Relaxed point defects in MnThU3N8 (I4mm)

Each is one defect in a periodic cell, named by the atoms that it adds and removes. Nearby atoms may have rearranged, and its site needn't be the most stable one. Unless it was free, the lattice is the bulk crystal's, which may come from another functional.

One N vacancy (Mn8N63Th8U24, net moment 2.6 μB), relaxed in r2SCAN:
103
Lattice="7.5791 -7.5791 0 -3.7896 18.9478 0 20.8427 -47.3696 11.3885" pbc="T T T"
Mn 7.588 -7.585 0.021
N 5.693 -3.791 0.015
Mn 3.786 0.006 0
N 0.01 1.893 0.003
Mn 0.002 3.786 0.025
Mn 3.789 3.79 0.009
Mn -0.001 7.587 0
Mn 0 11.375 0.01
N 0.022 13.264 0.006
Th 5.674 -9.499 1.949
Th 9.495 -9.496 1.934
Th 9.495 -13.276 1.962
Th 5.715 -5.689 2.02
Th 5.664 -1.867 1.955
Th 1.867 1.9 2.021
Th 5.667 1.9 1.977
Th 1.912 5.71 1.953
N 9.477 -15.156 3.333
N 7.603 -13.25 3.347
N 9.527 -11.386 3.345
N 7.597 -9.544 3.278
N 5.696 -7.632 3.328
N 9.471 -7.617 3.312
N 5.692 -3.755 3.317
N 9.46 -3.738 3.331
N 7.568 -1.82 3.29
N 11.35 -17.07 3.359
N 11.402 -13.279 3.381
N 5.691 -11.368 3.401
N 3.787 -1.895 3.377
N 5.63 0.017 3.381
N 3.756 1.912 3.389
N 7.582 -5.688 3.63
U 7.587 -7.72 4.505
U 7.571 -3.652 4.512
U 15.156 -22.745 4.566
U 11.374 -18.924 4.571
U 11.372 -15.152 4.564
U 7.581 -11.392 4.557
U 11.368 -11.368 4.557
U 11.366 -7.584 4.567
N 17.18 -30.415 5.941
N 11.379 -20.81 5.896
N 15.153 -17.082 5.888
N 9.471 -15.157 5.925
N 13.471 -14.973 5.947
N 15.157 -28.432 5.984
N 17.09 -26.503 5.995
N 13.154 -26.442 5.953
N 15.188 -24.632 6.028
N 13.055 -22.927 5.959
N 15.059 -20.951 5.965
N 13.262 -18.947 6.036
N 11.458 -16.949 5.973
N 11.331 -13.26 6.019
N 9.425 -11.398 5.963
U 13.257 -28.424 7.192
U 17.055 -28.422 7.2
U 17.079 -24.628 7.21
U 17.023 -20.851 7.197
U 13.247 -20.847 7.193
U 13.275 -17.041 7.194
U 16.92 -32.203 7.26
U 13.389 -24.642 7.267
N 18.945 -32.208 8.23
N 18.929 -35.985 8.513
N 16.945 -34.099 8.549
N 18.951 -28.443 8.521
N 17.047 -22.741 8.545
N 20.833 -37.854 8.57
N 20.901 -34.085 8.587
N 15.091 -32.203 8.637
N 16.966 -30.323 8.554
N 15.152 -28.41 8.593
N 17.062 -26.564 8.611
N 18.927 -24.672 8.591
N 15.22 -24.646 8.647
N 13.357 -22.755 8.565
N 15.171 -20.806 8.579
N 13.261 -18.952 8.636
U 18.951 -34.102 9.737
U 18.953 -30.32 9.73
U 22.743 -45.478 9.792
U 18.962 -41.679 9.788
U 22.725 -41.695 9.78
U 18.94 -37.89 9.773
U 22.718 -37.874 9.777
U 15.179 -26.542 9.808
N 18.962 -32.21 11.169
N 24.654 -49.263 11.333
N 22.739 -47.364 11.347
N 26.527 -47.355 11.337
N 20.836 -41.681 11.323
N 24.634 -41.686 11.324
Mn 24.628 -39.789 11.337
N 20.837 -37.893 11.341
N 24.63 -37.894 11.338
N 18.948 -36.015 11.338
N 24.616 -45.471 11.387
N 22.739 -43.573 11.358
N 22.737 -39.794 11.386
N 22.742 -36.002 11.367
Mn 20.862 -32.216 11.378
